Relaxed structures from a DFT study of As on Ga's site in GaAs (F-43m)

They can include metastable forms and reference structures, such as a clean host or a free molecule. Learned potentials proposed many of the starting structures, and made any amorphous part.

A periodic cell (129 As and 127 Ga atoms), relaxed in HSE06:
256
Lattice="-11.3671 11.3671 11.3671 11.3671 -11.3671 11.3671 11.3671 11.3671 -11.3671" pbc="T T T"
Ga 11.363 8.499 -8.499
Ga 8.499 11.363 -8.499
As 7.104 7.105 -7.104
As 12.79 7.088 -7.087
As 9.946 9.946 -7.101
As 7.087 12.791 -7.087
Ga 5.683 5.684 -5.683
Ga 11.367 5.672 -5.671
Ga 8.524 8.524 -5.681
Ga 5.671 11.368 -5.671
As 7.107 4.264 -4.263
As 12.788 4.255 -4.255
As 4.264 7.107 -4.263
As 9.947 7.104 -4.262
As 7.103 9.947 -4.262
As 4.255 12.788 -4.255
Ga 5.686 2.843 -2.843
Ga 11.367 2.837 -2.837
Ga 17.048 2.843 -2.843
Ga 2.843 5.687 -2.843
Ga 8.526 5.685 -2.841
Ga 14.208 5.683 -2.84
Ga 5.684 8.527 -2.841
Ga 11.367 8.525 -2.841
Ga 2.837 11.367 -2.837
Ga 8.525 11.367 -2.841
Ga 5.683 14.208 -2.84
Ga 2.843 17.048 -2.843
As 1.499 1.499 -1.5
As 7.105 1.422 -1.421
As 12.789 1.419 -1.418
As 18.468 1.421 -1.42
As 4.279 4.279 -1.423
As 9.946 4.262 -1.42
As 15.629 4.264 -1.42
As 1.422 7.105 -1.421
As 7.112 7.112 -1.421
As 12.787 7.105 -1.42
As 4.262 9.946 -1.42
As 9.949 9.949 -1.422
As 1.418 12.789 -1.418
As 7.105 12.788 -1.42
As 4.264 15.629 -1.42
As 1.421 18.468 -1.42
As -0.001 0 0
Ga 5.688 0 0
Ga 11.367 0 0
Ga 17.046 0 0
Ga 8.525 2.842 0
Ga 14.208 2.842 0
Ga 2.867 2.867 0.004
Ga 0 5.688 0
Ga 5.695 5.695 0
Ga 11.367 5.684 0
Ga 2.842 8.526 0
Ga 8.53 8.53 0.001
Ga 0 11.367 0
Ga 5.683 11.367 0
Ga 2.842 14.209 0
Ga 0 17.046 0
As 7.105 -1.422 1.422
As 12.789 -1.418 1.419
As 18.468 -1.421 1.421
As 4.266 1.421 1.421
As 9.945 1.419 1.419
As 15.629 1.422 1.422
As 1.421 4.266 1.421
As 7.105 4.264 1.421
As 12.788 4.262 1.421
As -1.422 7.105 1.422
As 4.263 7.105 1.421
As 9.946 7.105 1.421
As 1.418 9.945 1.419
As 7.104 9.947 1.421
As -1.419 12.789 1.419
As 4.262 12.788 1.421
As 1.422 15.629 1.422
As -1.421 18.468 1.421
As 1.499 -1.5 1.499
As -1.5 1.499 1.5
Ga 5.686 -2.843 2.844
Ga 11.367 -2.837 2.837
Ga 17.048 -2.843 2.844
Ga 8.525 0 2.843
Ga 14.208 0 2.843
Ga 5.686 2.843 2.843
Ga 11.367 2.837 2.837
Ga 17.047 2.844 2.844
Ga -2.844 5.687 2.844
Ga 2.843 5.686 2.843
Ga 8.526 5.683 2.841
Ga 14.207 5.685 2.841
Ga 0 8.526 2.843
Ga 5.682 8.526 2.841
Ga 11.367 8.525 2.842
Ga -2.837 11.367 2.837
Ga 2.837 11.367 2.837
Ga 8.525 11.367 2.842
Ga 0 14.209 2.843
Ga 5.684 14.208 2.841
Ga -2.843 17.048 2.844
Ga 2.843 17.048 2.844
Ga 2.867 0.005 2.868
Ga 0.004 2.867 2.868
As 7.107 -4.264 4.264
As 12.788 -4.255 4.255
As 4.279 -1.423 4.279
As 9.946 -1.42 4.263
As 15.629 -1.42 4.264
As 1.421 1.421 4.266
As 7.105 1.42 4.264
As 12.788 1.42 4.263
As -1.424 4.279 4.28
As 4.262 4.263 4.263
As 9.946 4.255 4.255
As 15.627 4.264 4.264
As -4.264 7.107 4.264
As 1.42 7.105 4.264
As 7.103 7.103 4.26
As 12.787 7.103 4.262
As -1.421 9.946 4.263
As 4.255 9.946 4.255
As 9.945 9.945 4.262
As -4.255 12.788 4.255
As 1.42 12.788 4.263
As 7.103 12.787 4.262
As -1.421 15.629 4.264
As 4.264 15.627 4.264
Ga 5.683 -5.683 5.684
Ga 11.368 -5.672 5.672
Ga 2.843 -2.843 5.687
Ga 8.526 -2.841 5.685
Ga 14.208 -2.841 5.683
Ga 0 0 5.688
Ga 5.695 0 5.695
Ga 11.367 0 5.684
Ga -2.844 2.843 5.687
Ga 2.843 2.843 5.686
Ga 8.526 2.841 5.683
Ga 14.207 2.841 5.685
Ga -5.684 5.684 5.684
Ga -0.001 5.695 5.696
Ga 5.683 5.684 5.684
Ga 11.366 5.672 5.672
Ga -2.841 8.527 5.685
Ga 2.84 8.526 5.683
Ga 8.524 8.524 5.681
Ga -5.672 11.368 5.672
Ga 0 11.367 5.684
Ga 5.672 11.367 5.672
Ga -2.841 14.208 5.683
Ga 2.841 14.208 5.685
As 7.104 -7.104 7.105
As 12.79 -7.087 7.088
As 4.264 -4.264 7.107
As 9.947 -4.262 7.104
As 1.422 -1.422 7.106
As 7.112 -1.421 7.112
As 12.787 -1.421 7.105
As -1.422 1.422 7.106
As 4.263 1.42 7.105
As 9.947 1.421 7.105
As -4.264 4.264 7.107
As 1.42 4.264 7.105
As 7.103 4.26 7.104
As 12.787 4.262 7.104
As -7.105 7.105 7.105
As -1.421 7.112 7.112
As 4.26 7.103 7.104
As 9.944 7.088 7.089
As -4.262 9.947 7.104
As 1.421 9.947 7.105
As 7.088 9.944 7.088
As -7.088 12.791 7.088
As -1.421 12.788 7.105
As 4.262 12.787 7.104
Ga 11.363 -8.499 8.5
Ga 8.524 -5.681 8.524
Ga 5.684 -2.841 8.527
Ga 11.367 -2.842 8.525
Ga 2.842 0 8.526
Ga 8.53 0 8.53
Ga 0 2.842 8.526
Ga 5.682 2.841 8.526
Ga 11.367 2.842 8.525
Ga -2.841 5.685 8.527
Ga 2.841 5.683 8.526
Ga 8.524 5.681 8.524
Ga -5.681 8.524 8.524
Ga 0 8.53 8.53
Ga 5.68 8.524 8.524
Ga 11.372 8.5 8.5
Ga -8.5 11.363 8.5
Ga -2.842 11.367 8.525
Ga 2.841 11.367 8.525
Ga 8.5 11.373 8.5
As 9.946 -7.101 9.946
As 7.103 -4.262 9.947
As 4.262 -1.42 9.947
As 9.948 -1.422 9.949
As 1.418 1.419 9.945
As 7.104 1.421 9.947
As -1.421 4.263 9.947
As 4.255 4.255 9.946
As 9.945 4.262 9.946
As -4.262 7.104 9.947
As 1.421 7.105 9.947
As 7.088 7.088 9.944
As -7.101 9.946 9.946
As -1.422 9.949 9.949
As 4.262 9.945 9.946
As 9.868 9.868 9.868
Ga 8.499 -8.499 11.363
Ga 5.672 -5.672 11.368
Ga 2.837 -2.837 11.367
Ga 8.525 -2.841 11.367
Ga 0 0 11.367
Ga 5.683 0 11.367
Ga -2.837 2.837 11.367
Ga 2.837 2.837 11.368
Ga 8.525 2.842 11.368
Ga -5.672 5.672 11.368
Ga 0 5.684 11.367
Ga 5.672 5.672 11.367
Ga -8.499 8.499 11.363
Ga -2.842 8.525 11.367
Ga 2.841 8.525 11.367
Ga 8.5 8.5 11.373
As 7.087 -7.087 12.791
As 4.255 -4.255 12.789
As 1.418 -1.418 12.789
As 7.105 -1.421 12.788
As -1.419 1.418 12.789
As 4.262 1.42 12.788
As -4.255 4.255 12.789
As 1.42 4.262 12.788
As 7.103 4.262 12.788
As -7.088 7.088 12.791
As -1.421 7.105 12.788
As 4.262 7.103 12.788
Ga 5.682 -2.84 14.208
Ga 2.842 0 14.209
Ga 0 2.842 14.209
Ga 5.684 2.841 14.208
Ga -2.841 5.683 14.208
Ga 2.841 5.685 14.208
As 4.264 -1.42 15.629
As 1.422 1.422 15.629
As -1.42 4.264 15.629
As 4.264 4.264 15.627
Ga 2.843 -2.843 17.048
Ga 0 0 17.046
Ga -2.843 2.843 17.048
Ga 2.843 2.843 17.048
As 1.421 -1.421 18.468
As -1.421 1.421 18.468

The perfect supercell (128 As and 128 Ga atoms), relaxed in DD-r2SCAN (8.6% exact exchange):
256
Lattice="-11.3151 11.3151 11.3151 11.3151 -11.3151 11.3151 11.3151 11.3151 -11.3151" pbc="T T T"
Ga 11.315 8.486 -8.486
Ga 8.486 11.315 -8.486
As 7.071 7.072 -7.072
As 12.729 7.072 -7.072
As 9.9 9.901 -7.072
As 7.071 12.729 -7.072
Ga 5.657 5.657 -5.657
Ga 11.314 5.658 -5.657
Ga 8.486 8.486 -5.657
Ga 5.657 11.315 -5.657
As 7.071 4.243 -4.243
As 12.729 4.243 -4.243
As 4.243 7.072 -4.243
As 9.9 7.072 -4.243
As 7.071 9.901 -4.243
As 4.243 12.729 -4.243
Ga 5.657 2.829 -2.829
Ga 11.314 2.829 -2.829
Ga 16.972 2.829 -2.829
Ga 2.828 5.657 -2.829
Ga 8.486 5.657 -2.829
Ga 14.143 5.658 -2.829
Ga 5.657 8.486 -2.829
Ga 11.314 8.486 -2.829
Ga 2.828 11.315 -2.829
Ga 8.486 11.315 -2.829
Ga 5.657 14.144 -2.829
Ga 2.828 16.973 -2.828
As 1.414 1.414 -1.414
As 7.071 1.414 -1.414
As 12.729 1.414 -1.414
As 18.386 1.414 -1.414
As 4.243 4.243 -1.414
As 9.9 4.243 -1.414
As 15.558 4.243 -1.414
As 1.414 7.072 -1.414
As 7.071 7.072 -1.414
As 12.729 7.072 -1.414
As 4.243 9.901 -1.414
As 9.9 9.901 -1.414
As 1.414 12.729 -1.414
As 7.071 12.729 -1.414
As 4.243 15.558 -1.414
As 1.414 18.387 -1.414
Ga -0.001 0 0
Ga 5.657 0 0
Ga 11.314 0 0
Ga 16.972 0 0
Ga 2.828 2.829 0
Ga 8.486 2.829 0
Ga 14.143 2.829 0
Ga -0.001 5.658 0
Ga 5.657 5.657 0
Ga 11.314 5.658 0
Ga 2.828 8.486 0
Ga 8.486 8.486 0
Ga -0.001 11.315 0
Ga 5.657 11.315 0
Ga 2.828 14.144 0
Ga -0.001 16.973 0
As 1.414 -1.414 1.415
As 7.071 -1.414 1.415
As 12.729 -1.414 1.415
As 18.386 -1.414 1.415
As -1.415 1.414 1.415
As 4.243 1.414 1.415
As 9.9 1.414 1.415
As 15.558 1.414 1.415
As 1.414 4.243 1.415
As 7.071 4.243 1.415
As 12.729 4.243 1.415
As -1.415 7.072 1.415
As 4.243 7.072 1.415
As 9.9 7.072 1.415
As 1.414 9.901 1.415
As 7.071 9.901 1.415
As -1.415 12.729 1.415
As 4.243 12.729 1.415
As 1.414 15.558 1.415
As -1.415 18.387 1.415
Ga 5.657 -2.829 2.829
Ga 11.314 -2.829 2.829
Ga 16.972 -2.829 2.829
Ga 2.828 0 2.829
Ga 8.486 0 2.829
Ga 14.143 0 2.829
Ga -0.001 2.829 2.829
Ga 5.657 2.829 2.829
Ga 11.314 2.829 2.829
Ga 16.972 2.829 2.829
Ga -2.829 5.658 2.829
Ga 2.828 5.658 2.829
Ga 8.486 5.658 2.829
Ga 14.143 5.658 2.829
Ga -0.001 8.486 2.829
Ga 5.657 8.486 2.829
Ga 11.315 8.486 2.829
Ga -2.829 11.315 2.829
Ga 2.828 11.315 2.829
Ga 8.486 11.315 2.829
Ga -0.001 14.144 2.829
Ga 5.657 14.144 2.829
Ga -2.829 16.973 2.829
Ga 2.828 16.973 2.829
As 7.071 -4.243 4.243
As 12.729 -4.243 4.243
As 4.243 -1.414 4.243
As 9.9 -1.414 4.243
As 15.558 -1.414 4.243
As 1.414 1.414 4.243
As 7.071 1.414 4.243
As 12.729 1.414 4.243
As -1.415 4.243 4.243
As 4.243 4.243 4.243
As 9.9 4.243 4.243
As 15.558 4.243 4.243
As -4.244 7.072 4.243
As 1.414 7.072 4.243
As 7.071 7.072 4.243
As 12.729 7.072 4.243
As -1.415 9.901 4.243
As 4.243 9.901 4.243
As 9.9 9.901 4.243
As -4.244 12.729 4.243
As 1.414 12.729 4.243
As 7.071 12.729 4.243
As -1.415 15.558 4.243
As 4.243 15.558 4.243
Ga 5.657 -5.658 5.658
Ga 11.314 -5.658 5.658
Ga 2.828 -2.829 5.658
Ga 8.486 -2.829 5.658
Ga 14.143 -2.829 5.658
Ga -0.001 0 5.658
Ga 5.657 0 5.658
Ga 11.314 0 5.658
Ga -2.829 2.829 5.658
Ga 2.828 2.829 5.658
Ga 8.486 2.829 5.658
Ga 14.143 2.829 5.658
Ga -5.658 5.658 5.658
Ga -0.001 5.658 5.658
Ga 5.657 5.658 5.658
Ga 11.314 5.658 5.658
Ga -2.829 8.486 5.658
Ga 2.828 8.486 5.658
Ga 8.486 8.486 5.658
Ga -5.658 11.315 5.658
Ga -0.001 11.315 5.658
Ga 5.657 11.315 5.658
Ga -2.829 14.144 5.658
Ga 2.828 14.144 5.658
As 7.071 -7.072 7.072
As 12.729 -7.072 7.072
As 4.243 -4.243 7.072
As 9.9 -4.243 7.072
As 1.414 -1.414 7.072
As 7.071 -1.414 7.072
As 12.729 -1.414 7.072
As -1.415 1.414 7.072
As 4.243 1.414 7.072
As 9.9 1.414 7.072
As -4.244 4.243 7.072
As 1.414 4.243 7.072
As 7.071 4.243 7.072
As 12.729 4.243 7.072
As -7.072 7.072 7.072
As -1.415 7.072 7.072
As 4.243 7.072 7.072
As 9.9 7.072 7.072
As -4.244 9.901 7.072
As 1.414 9.901 7.072
As 7.071 9.901 7.072
As -7.072 12.729 7.072
As -1.415 12.729 7.072
As 4.243 12.729 7.072
Ga 11.314 -8.486 8.487
Ga 8.486 -5.658 8.487
Ga 5.657 -2.829 8.487
Ga 11.314 -2.829 8.487
Ga 2.828 0 8.487
Ga 8.486 0 8.487
Ga -0.001 2.829 8.487
Ga 5.657 2.829 8.487
Ga 11.314 2.829 8.487
Ga -2.829 5.658 8.487
Ga 2.828 5.658 8.487
Ga 8.486 5.658 8.487
Ga -5.658 8.486 8.487
Ga -0.001 8.486 8.487
Ga 5.657 8.486 8.487
Ga 11.314 8.486 8.487
Ga -8.487 11.315 8.487
Ga -2.829 11.315 8.486
Ga 2.828 11.315 8.487
Ga 8.486 11.315 8.487
As 9.9 -7.072 9.901
As 7.071 -4.243 9.901
As 4.243 -1.414 9.901
As 9.9 -1.414 9.901
As 1.414 1.414 9.901
As 7.071 1.414 9.901
As -1.415 4.243 9.901
As 4.243 4.243 9.901
As 9.9 4.243 9.901
As -4.244 7.072 9.901
As 1.414 7.072 9.901
As 7.071 7.072 9.901
As -7.072 9.901 9.901
As -1.415 9.901 9.901
As 4.243 9.901 9.901
As 9.9 9.901 9.901
Ga 8.486 -8.486 11.315
Ga 5.657 -5.658 11.315
Ga 2.828 -2.829 11.315
Ga 8.486 -2.829 11.315
Ga -0.001 0 11.315
Ga 5.657 0 11.315
Ga -2.829 2.829 11.315
Ga 2.828 2.829 11.315
Ga 8.486 2.829 11.315
Ga -5.658 5.658 11.315
Ga -0.001 5.658 11.315
Ga 5.657 5.658 11.315
Ga -8.487 8.486 11.315
Ga -2.829 8.486 11.315
Ga 2.828 8.486 11.315
Ga 8.486 8.486 11.315
As 7.071 -7.072 12.73
As 4.243 -4.243 12.73
As 1.414 -1.414 12.73
As 7.071 -1.414 12.73
As -1.415 1.414 12.73
As 4.243 1.414 12.73
As -4.244 4.243 12.73
As 1.414 4.243 12.73
As 7.071 4.243 12.73
As -7.072 7.072 12.73
As -1.415 7.072 12.73
As 4.243 7.072 12.73
Ga 5.657 -2.829 14.144
Ga 2.828 0 14.144
Ga -0.001 2.829 14.144
Ga 5.657 2.829 14.144
Ga -2.829 5.658 14.144
Ga 2.828 5.658 14.144
As 4.243 -1.414 15.558
As 1.414 1.414 15.558
As -1.415 4.243 15.558
As 4.243 4.243 15.558
Ga 2.828 -2.829 16.973
Ga -0.001 0 16.973
Ga -2.829 2.829 16.973
Ga 2.828 2.829 16.973
As 1.414 -1.414 18.387
As -1.415 1.414 18.387

A periodic cell (129 As and 127 Ga atoms, charge +2), relaxed in DD-r2SCAN (8.6% exact exchange):
256
Lattice="-11.3151 11.3151 11.3151 11.3151 -11.3151 11.3151 11.3151 11.3151 -11.3151" pbc="T T T"
Ga 11.254 8.459 -8.459
Ga 8.458 11.255 -8.459
As 7.064 7.065 -7.065
As 12.733 7.081 -7.081
As 7.081 12.734 -7.081
As 9.895 9.896 -7.044
Ga 11.305 5.66 -5.66
Ga 5.659 11.306 -5.66
Ga 5.649 5.649 -5.649
Ga 8.469 8.469 -5.636
As 7.068 4.24 -4.24
As 12.728 4.249 -4.249
As 4.239 7.069 -4.24
As 9.899 7.068 -4.236
As 7.067 9.899 -4.236
As 4.248 12.728 -4.249
Ga 5.664 2.823 -2.823
Ga 11.313 2.832 -2.832
Ga 16.951 2.846 -2.846
Ga 2.823 5.664 -2.823
Ga 8.482 5.652 -2.822
Ga 14.137 5.663 -2.832
Ga 5.651 8.483 -2.822
Ga 11.311 8.485 -2.821
Ga 2.832 11.313 -2.832
Ga 8.484 11.311 -2.821
Ga 5.663 14.137 -2.832
Ga 2.845 16.951 -2.846
As 1.428 1.429 -1.429
As 7.081 1.415 -1.415
As 12.725 1.417 -1.417
As 18.359 1.419 -1.419
As 4.233 4.234 -1.419
As 9.902 4.243 -1.414
As 15.551 4.247 -1.416
As 1.414 7.081 -1.415
As 7.065 7.066 -1.413
As 12.728 7.072 -1.413
As 4.243 9.902 -1.414
As 9.898 9.898 -1.411
As 1.416 12.726 -1.417
As 7.071 12.729 -1.413
As 4.246 15.551 -1.416
As 1.419 18.359 -1.419
As 0 0 0
Ga 5.683 0 0
Ga 11.315 0 0
Ga 16.946 0 0
Ga 8.494 2.83 0.004
Ga 14.136 2.831 -0.004
Ga -0.001 5.683 0
Ga 5.655 5.655 0.009
Ga 11.314 5.658 0
Ga 2.83 8.494 0.004
Ga 8.482 8.483 0.002
Ga -0.001 11.315 0
Ga 5.657 11.315 0
Ga 2.83 14.136 -0.004
Ga 0 16.947 0
Ga 2.856 2.856 0.06
As 1.428 -1.429 1.429
As 7.081 -1.415 1.415
As 12.725 -1.417 1.417
As 18.359 -1.419 1.419
As -1.429 1.429 1.429
As 4.27 1.419 1.419
As 9.904 1.417 1.417
As 15.548 1.415 1.415
As 7.078 4.247 1.416
As 12.727 4.243 1.414
As 1.419 4.271 1.419
As -1.415 7.081 1.415
As 4.246 7.079 1.416
As 9.901 7.072 1.413
As 1.416 9.904 1.417
As 7.071 9.901 1.413
As -1.417 12.726 1.417
As 4.243 12.728 1.414
As 1.414 15.549 1.415
As -1.42 18.359 1.419
Ga 5.664 -2.823 2.823
Ga 11.313 -2.832 2.832
Ga 16.951 -2.846 2.846
Ga 8.494 0.004 2.83
Ga 14.136 -0.004 2.83
Ga 5.678 2.846 2.846
Ga 11.317 2.832 2.832
Ga 16.965 2.823 2.823
Ga -2.824 5.664 2.823
Ga 2.845 5.679 2.846
Ga 8.492 5.663 2.832
Ga 14.147 5.652 2.822
Ga 0.003 8.494 2.83
Ga 5.663 8.492 2.832
Ga 11.318 8.485 2.821
Ga -2.833 11.313 2.832
Ga 2.832 11.317 2.832
Ga 8.484 11.319 2.821
Ga -0.004 14.136 2.831
Ga 5.651 14.147 2.822
Ga -2.846 16.951 2.846
Ga 2.823 16.966 2.823
Ga 2.856 0.06 2.856
Ga 0.06 2.856 2.856
As 7.068 -4.24 4.24
As 12.728 -4.249 4.249
As 4.233 -1.419 4.234
As 9.902 -1.414 4.243
As 15.551 -1.416 4.247
As 7.078 1.416 4.247
As 12.727 1.414 4.243
As -1.419 4.234 4.234
As 9.901 4.249 4.249
As 15.561 4.24 4.24
As -4.24 7.069 4.24
As 1.415 7.079 4.247
As 7.075 7.075 4.246
As 12.73 7.068 4.236
As -1.414 9.902 4.243
As 4.249 9.902 4.249
As 9.9 9.9 4.234
As -4.25 12.728 4.249
As 1.413 12.728 4.243
As 7.068 12.731 4.236
As -1.416 15.551 4.247
As 4.239 15.561 4.24
As 1.419 1.419 4.271
As 4.25 4.25 4.25
Ga 5.649 -5.649 5.649
Ga -5.65 5.649 5.649
Ga 11.305 -5.66 5.659
Ga 2.823 -2.823 5.664
Ga 8.482 -2.823 5.652
Ga 14.137 -2.832 5.663
Ga -0.001 0 5.683
Ga 5.655 0.009 5.655
Ga 11.314 0 5.658
Ga -2.824 2.823 5.664
Ga 2.845 2.846 5.679
Ga 8.492 2.832 5.663
Ga 14.147 2.822 5.652
Ga 0.009 5.655 5.655
Ga 5.665 5.666 5.666
Ga 11.324 5.659 5.66
Ga -2.823 8.483 5.652
Ga 2.832 8.492 5.663
Ga 8.491 8.492 5.651
Ga -5.66 11.306 5.659
Ga 0 11.315 5.658
Ga 5.659 11.324 5.66
Ga -2.833 14.138 5.663
Ga 2.822 14.147 5.652
As 7.064 -7.065 7.065
As 12.733 -7.081 7.081
As 4.239 -4.24 7.069
As 9.899 -4.236 7.068
As 1.414 -1.415 7.081
As 7.065 -1.413 7.066
As 12.728 -1.413 7.072
As -1.415 1.415 7.081
As 4.246 1.416 7.079
As 9.901 1.413 7.072
As -4.24 4.24 7.069
As 1.415 4.247 7.079
As 7.075 4.246 7.075
As 12.73 4.236 7.068
As -7.065 7.065 7.065
As -1.414 7.066 7.066
As 4.246 7.075 7.075
As 9.896 7.081 7.081
As -4.237 9.899 7.068
As 1.413 9.901 7.072
As 7.081 9.896 7.081
As -7.082 12.734 7.081
As -1.413 12.729 7.072
As 4.236 12.731 7.068
Ga 11.254 -8.459 8.459
Ga 8.469 -5.636 8.469
Ga 5.651 -2.823 8.483
Ga 11.311 -2.821 8.485
Ga 2.83 0.004 8.494
Ga 8.482 0.002 8.483
Ga 0.003 2.83 8.494
Ga 5.663 2.832 8.493
Ga 11.318 2.821 8.485
Ga -2.823 5.652 8.483
Ga 2.832 5.663 8.493
Ga 8.491 5.651 8.492
Ga -5.637 8.469 8.469
Ga 0.002 8.483 8.483
Ga 5.65 8.492 8.492
Ga 11.375 8.459 8.459
Ga -8.459 11.255 8.459
Ga -2.821 11.311 8.485
Ga 2.82 11.319 8.485
Ga 8.458 11.375 8.459
As 9.895 -7.044 9.896
As 7.067 -4.236 9.899
As 4.243 -1.414 9.902
As 9.898 -1.411 9.898
As 1.416 1.417 9.904
As 7.071 1.413 9.901
As -1.414 4.243 9.902
As 4.249 4.249 9.902
As 9.9 4.234 9.9
As -4.237 7.068 9.899
As 1.413 7.072 9.901
As 7.081 7.081 9.896
As -7.045 9.896 9.896
As -1.411 9.898 9.898
As 4.233 9.9 9.9
As 9.886 9.886 9.886
Ga 8.458 -8.459 11.255
Ga 5.659 -5.659 11.306
Ga 2.832 -2.832 11.313
Ga 8.484 -2.821 11.311
Ga -0.001 0 11.315
Ga 5.657 0 11.315
Ga -2.833 2.832 11.313
Ga 2.832 2.832 11.317
Ga 8.484 2.821 11.319
Ga -5.66 5.659 11.306
Ga 0 5.658 11.315
Ga 5.659 5.66 11.324
Ga -8.459 8.459 11.255
Ga -2.821 8.484 11.311
Ga 2.82 8.485 11.319
Ga 8.458 8.459 11.375
As 7.081 -7.081 12.734
As 4.248 -4.249 12.728
As 1.416 -1.417 12.726
As 7.071 -1.413 12.729
As -1.417 1.417 12.726
As 4.243 1.414 12.728
As -4.25 4.249 12.728
As 1.413 4.243 12.728
As 7.068 4.236 12.731
As -7.082 7.081 12.734
As -1.413 7.072 12.729
As 4.236 7.068 12.731
Ga 5.663 -2.832 14.138
Ga 2.83 -0.004 14.136
Ga -0.004 2.83 14.136
Ga 5.651 2.823 14.147
Ga -2.833 5.663 14.138
Ga 2.822 5.652 14.147
As 1.414 1.415 15.549
As 4.246 -1.416 15.551
As -1.416 4.247 15.551
As 4.239 4.24 15.561
Ga 0 0 16.947
Ga 2.845 -2.846 16.951
Ga -2.846 2.846 16.951
Ga 2.823 2.823 16.966
As 1.419 -1.419 18.359
As -1.42 1.419 18.359
